Relaxed structures: Fm-3m Pd(100) on Pnma BeAl2O4(100)

10 cells of Pd(100) on 3 of BeAl2O4(100), with [011] along [010]; the film is strained by −0.9% and −3.9% in the plane and +3.5% along its normal. The learned potential PET-MAD placed the film on the substrate, for up to three pairs of terminations. DFT then relaxed up to 6 Å on each side of the interface, with the rest of the substrate held and the rest of the film rigid, and the same atoms of each slab alone.

The interface (Al48Be24O96Pd60), relaxed in r2SCAN+rVV10:
228
Lattice="0 5.4603 0 -13.2439 0 0 0 0 43.2" pbc="T T F"
O -9.936 0.085 6.892
O -5.521 0.085 6.892
O -1.106 0.085 6.892
O -9.937 2.645 6.893
O -5.522 2.645 6.893
O -1.108 2.645 6.893
Al -10.753 4.096 6.908
Al -6.339 4.096 6.908
Al -1.924 4.096 6.908
Be -10.69 1.365 7.463
Be -6.275 1.365 7.463
Be -1.861 1.365 7.463
O -12.19 1.364 7.729
O -7.775 1.364 7.729
O -3.361 1.364 7.729
O -12.177 4.095 7.83
O -7.763 4.095 7.83
O -3.348 4.095 7.83
Al -13.2 0.066 8.44
Al -8.785 0.066 8.44
Al -4.371 0.066 8.44
Al -13.2 2.663 8.44
Al -8.785 2.663 8.44
Al -4.37 2.663 8.44
O -9.928 1.365 9.098
O -5.514 1.365 9.098
O -1.099 1.365 9.098
O -9.787 4.095 9.249
O -5.372 4.095 9.249
O -0.958 4.095 9.249
Be -11.326 4.094 9.472
Be -6.912 4.094 9.472
Be -2.497 4.094 9.472
O -12.111 2.83 10.028
O -7.696 2.83 10.028
O -3.281 2.83 10.028
O -12.111 5.359 10.028
O -7.696 5.359 10.028
O -3.281 5.359 10.028
Al -11.047 1.364 10.577
Al -6.632 1.364 10.577
Al -2.217 1.364 10.577
Al -8.855 4.095 11.021
Al -4.44 4.095 11.021
Al -0.026 4.095 11.021
O -9.904 0.083 11.615
O -5.489 0.083 11.615
O -1.075 0.083 11.615
O -9.904 2.647 11.615
O -5.489 2.647 11.615
O -1.075 2.647 11.615
O -11.977 1.365 12.3
Be -9.121 1.365 12.276
O -7.562 1.365 12.3
Be -4.706 1.365 12.276
O -3.148 1.365 12.3
Be -0.291 1.365 12.276
O -12.177 4.095 12.518
O -7.763 4.095 12.518
O -3.348 4.095 12.518
Al -11.037 0 13.147
Al -6.622 0 13.147
Al -2.207 0 13.147
Al -11.037 2.73 13.147
Al -6.622 2.73 13.147
Al -2.207 2.73 13.147
O -9.896 1.365 13.776
O -5.481 1.365 13.776
O -1.067 1.365 13.776
Be -12.953 4.095 14.018
O -10.096 4.095 13.995
Be -8.538 4.095 14.018
O -5.681 4.095 13.995
Be -4.123 4.095 14.018
O -1.267 4.095 13.995
O -12.169 2.813 14.679
O -7.755 2.813 14.679
O -3.34 2.813 14.679
O -12.169 5.377 14.679
O -7.755 5.377 14.679
O -3.34 5.377 14.679
Al -13.222 1.365 15.28
Al -8.807 1.365 15.28
Al -4.392 1.365 15.28
Al -11.014 4.095 15.703
Al -6.6 4.095 15.703
Al -2.185 4.095 15.703
O -9.962 0.083 16.304
O -5.547 0.083 16.304
O -1.133 0.083 16.304
O -9.962 2.647 16.304
O -5.547 2.647 16.304
O -1.133 2.647 16.304
O -12.303 1.365 16.988
Be -10.745 1.365 16.965
O -7.889 1.365 16.988
Be -6.331 1.365 16.965
O -3.474 1.365 16.988
Be -1.916 1.365 16.965
O -12.103 4.095 17.206
O -7.688 4.095 17.206
O -3.274 4.095 17.206
Al -8.829 0 17.836
Al -4.415 0 17.836
Al 0 0 17.836
Al -8.829 2.73 17.836
Al -4.415 2.73 17.836
Al 0 2.73 17.836
O -9.97 1.365 18.465
O -5.555 1.365 18.465
O -1.141 1.365 18.465
Be -11.328 4.095 18.707
O -9.77 4.095 18.683
Be -6.913 4.095 18.707
O -5.355 4.095 18.683
Be -2.499 4.095 18.707
O -0.941 4.095 18.683
O -12.111 2.813 19.368
O -7.697 2.813 19.368
O -3.282 2.813 19.368
O -12.111 5.377 19.368
O -7.697 5.377 19.368
O -3.282 5.377 19.368
Al -11.063 1.365 19.977
Al -6.65 1.365 19.957
Al -2.226 1.365 19.975
Al -8.855 4.095 20.401
Al -4.428 4.095 20.395
Al -0.013 4.095 20.412
O -9.904 0.091 20.982
O -5.484 0.092 20.952
O -1.063 0.092 20.987
O -9.903 2.638 20.981
O -5.484 2.637 20.952
O -1.064 2.638 20.988
Be -9.119 1.365 21.585
Be -4.701 1.365 21.562
Be -0.282 1.365 21.607
O -11.97 1.365 21.718
O -7.569 1.365 21.678
O -3.149 1.365 21.697
O -12.164 4.096 21.947
O -7.763 4.096 21.911
O -3.329 4.095 21.912
Al -6.597 2.775 22.501
Al -6.597 5.415 22.501
Al -10.997 2.77 22.562
Al -2.185 2.771 22.552
Al -10.997 5.421 22.564
Al -2.185 5.418 22.551
O -9.923 1.365 23.148
O -5.553 1.365 23.085
O -1.129 1.365 23.143
O -10.018 4.095 23.324
O -5.627 4.095 23.253
O -1.216 4.095 23.329
Be -4.12 4.095 23.439
Be -12.939 4.096 23.48
Be -8.493 4.094 23.486
O -12.211 2.76 24.082
O -7.727 2.771 24.067
O -3.415 2.775 24.052
O -12.21 5.431 24.082
O -7.728 5.417 24.069
O -3.416 5.415 24.053
Al -8.71 1.364 24.404
Al -4.397 1.365 24.354
Al -13.228 1.365 24.46
Pd -6.534 2.732 26.079
Pd -6.531 5.449 26.08
Pd -11.791 2.773 26.237
Pd -11.79 5.451 26.241
Pd -1.207 0 26.313
Pd -1.208 2.723 26.314
Pd -3.84 2.76 26.304
Pd -3.838 5.419 26.298
Pd -9.198 2.711 26.435
Pd -9.197 5.434 26.424
Pd -5.236 1.359 28.206
Pd -5.237 4.09 28.232
Pd -7.834 1.348 28.318
Pd -13.165 1.365 28.317
Pd -10.54 1.352 28.336
Pd -2.568 1.358 28.331
Pd -13.167 4.095 28.329
Pd -7.834 4.08 28.327
Pd -10.548 4.084 28.36
Pd -2.565 4.09 28.356
Pd -11.853 2.72 30.339
Pd -9.19 2.716 30.328
Pd -6.536 2.718 30.308
Pd -3.919 2.719 30.306
Pd -1.258 2.721 30.341
Pd -9.19 5.447 30.329
Pd -11.853 5.46 30.339
Pd -6.537 5.453 30.308
Pd -3.919 5.456 30.307
Pd -1.259 5.456 30.341
Pd -13.176 1.355 32.337
Pd -10.527 1.355 32.337
Pd -7.878 1.355 32.337
Pd -5.229 1.355 32.337
Pd -2.581 1.355 32.337
Pd -13.176 4.086 32.337
Pd -10.527 4.086 32.337
Pd -7.878 4.086 32.337
Pd -5.229 4.086 32.337
Pd -2.581 4.086 32.337
Pd -11.856 2.715 34.343
Pd -9.207 2.715 34.343
Pd -6.559 2.715 34.343
Pd -3.91 2.715 34.343
Pd -1.261 2.715 34.343
Pd -11.856 5.445 34.343
Pd -9.207 5.445 34.343
Pd -6.559 5.445 34.343
Pd -3.91 5.445 34.343
Pd -1.261 5.445 34.343
Pd -13.18 1.351 36.341
Pd -10.532 1.351 36.341
Pd -7.883 1.351 36.341
Pd -5.234 1.351 36.341
Pd -2.585 1.351 36.341
Pd -13.18 4.081 36.341
Pd -10.532 4.081 36.341
Pd -7.883 4.081 36.341
Pd -5.234 4.081 36.341
Pd -2.585 4.081 36.341

The strained slab of Fm-3m Pd(100) alone (Pd60), relaxed in r2SCAN+rVV10:
60
Lattice="0 5.4603 0 -13.2439 0 0 0 0 23.04" pbc="T T F"
Pd -11.854 0.015 6.515
Pd -9.205 0.015 6.515
Pd -6.556 0.015 6.515
Pd -3.908 0.015 6.515
Pd -1.259 0.015 6.515
Pd -11.854 2.745 6.515
Pd -9.205 2.745 6.515
Pd -6.556 2.745 6.515
Pd -3.908 2.745 6.515
Pd -1.259 2.745 6.515
Pd -13.179 1.38 8.505
Pd -10.53 1.38 8.505
Pd -7.881 1.38 8.505
Pd -5.232 1.38 8.505
Pd -2.584 1.38 8.505
Pd -13.179 4.11 8.505
Pd -10.53 4.11 8.505
Pd -7.881 4.11 8.505
Pd -5.232 4.11 8.505
Pd -2.584 4.11 8.505
Pd -11.854 0.015 10.51
Pd -9.205 0.015 10.51
Pd -6.557 0.015 10.51
Pd -3.908 0.015 10.51
Pd -1.259 0.015 10.51
Pd -11.854 2.745 10.51
Pd -9.205 2.745 10.51
Pd -6.557 2.745 10.51
Pd -3.908 2.745 10.51
Pd -1.259 2.745 10.51
Pd -13.178 1.38 12.52
Pd -10.529 1.38 12.52
Pd -7.88 1.38 12.52
Pd -5.231 1.38 12.52
Pd -2.583 1.38 12.52
Pd -13.178 4.111 12.52
Pd -10.529 4.111 12.52
Pd -7.88 4.111 12.52
Pd -5.231 4.111 12.52
Pd -2.583 4.111 12.52
Pd -11.858 0.01 14.527
Pd -9.209 0.01 14.527
Pd -6.56 0.01 14.527
Pd -3.912 0.01 14.527
Pd -1.263 0.01 14.527
Pd -11.858 2.74 14.527
Pd -9.209 2.74 14.527
Pd -6.56 2.74 14.527
Pd -3.912 2.74 14.527
Pd -1.263 2.74 14.527
Pd -13.182 1.376 16.524
Pd -10.534 1.376 16.524
Pd -7.885 1.376 16.524
Pd -5.236 1.376 16.524
Pd -2.587 1.376 16.524
Pd -13.182 4.106 16.524
Pd -10.534 4.106 16.524
Pd -7.885 4.106 16.524
Pd -5.236 4.106 16.524
Pd -2.587 4.106 16.524
